Relaxed surfaces of YGaGeCd (P-3m1)

Miller indices refer to the conventional cell with roughly a = 4.3 Å, c = 11.0 Å. A slab's termination, or an adsorbate's site, needn't be the most stable one. Unless it was free, the lattice is the bulk crystal's, which may come from another functional.

A (0001) slab (2 Cd, 2 Ga, 2 Ge and 2 Y atoms), relaxed in RPBE:
8
Lattice="4.4344 0 0 -2.2172 3.8403 0 0 0 24.3246" pbc="T T F"
Cd 0 2.56 7.977
Ge 2.217 1.28 8.677
Y 0 0 10.138
Ga 0 2.56 11.912
Ga 2.217 1.28 12.413
Y 0 0 14.186
Ge 0 2.56 15.647
Cd 2.217 1.28 16.348

A (0001) slab with O added as an adsorbate (6 Cd, 6 Ga, 6 Ge, 1 O and 6 Y atoms), relaxed in RPBE with the first 15 atoms held:
25
Lattice="0 7.6805 0 -6.6515 3.8403 0 0 0 24.3246" pbc="T T F"
Cd -4.434 2.56 6.727
Cd 0 2.56 6.727
Cd -2.217 6.4 6.727
Ge -2.217 1.28 7.427
Ge -4.434 5.12 7.427
Ge 0 5.12 7.427
Y 0 0 8.888
Y -2.217 3.84 8.888
Y -4.434 7.681 8.888
Ga -4.434 2.56 10.662
Ga 0 2.56 10.662
Ga -2.217 6.4 10.662
Ga -2.217 1.28 11.163
Ga -4.434 5.12 11.163
Ga 0 5.12 11.163
Y -2.465 3.922 12.95
Y 0 7.528 13.036
Y -4.186 7.762 12.95
Ge 0 2.719 13.718
Ge -2.273 6.307 14.735
Ge -4.379 10.148 14.735
O 0 1.206 14.904
Cd 0 5.03 15.159
Cd -4.406 4.992 15.514
Cd -2.245 8.832 15.514

A (0001) slab with O added as an adsorbate (6 Cd, 6 Ga, 6 Ge, 1 O and 6 Y atoms), relaxed in RPBE with the first 15 atoms held:
25
Lattice="0 7.6805 0 -6.6515 3.8403 0 0 0 24.3246" pbc="T T F"
Cd -4.434 2.56 6.727
Cd 0 2.56 6.727
Cd -2.217 6.4 6.727
Ge -2.217 1.28 7.427
Ge -4.434 5.12 7.427
Ge 0 5.12 7.427
Y 0 0 8.888
Y -2.217 3.84 8.888
Y -4.434 7.681 8.888
Ga -4.434 2.56 10.662
Ga 0 2.56 10.662
Ga -2.217 6.4 10.662
Ga -2.217 1.28 11.163
Ga -4.434 5.12 11.163
Ga 0 5.12 11.163
Y -6.64 3.936 12.878
Y -4.512 7.622 12.878
Y -2.177 3.817 12.962
Ge -2.233 6.427 14.227
Ge -4.466 10.241 14.227
Ge -6.516 6.322 14.775
Cd -0.025 5.167 14.971
Cd -2.27 8.959 14.971
Cd -4.103 4.929 15.445
O -5.795 5.906 16.386

A (0001) slab (6 Cd, 6 Ga, 6 Ge and 6 Y atoms), relaxed in RPBE with the first 15 atoms held:
24
Lattice="0 7.6805 0 -6.6515 3.8403 0 0 0 24.3246" pbc="T T F"
Cd -4.434 2.56 6.727
Cd 0 2.56 6.727
Cd -2.217 6.4 6.727
Ge -2.217 1.28 7.427
Ge -4.434 5.12 7.427
Ge 0 5.12 7.427
Y 0 0 8.888
Y -2.217 3.84 8.888
Y -4.434 7.681 8.888
Ga -4.434 2.56 10.662
Ga 0 2.56 10.662
Ga -2.217 6.4 10.662
Ga -2.217 1.28 11.163
Ga -4.434 5.12 11.163
Ga 0 5.12 11.163
Y 0 0.006 12.934
Y -2.212 3.836 12.935
Y -4.44 7.676 12.935
Ge 0 2.559 14.42
Ge -2.216 6.398 14.4
Ge -4.435 10.238 14.4
Cd -4.429 5.115 15.114
Cd 0 5.124 15.12
Cd -2.222 8.955 15.114
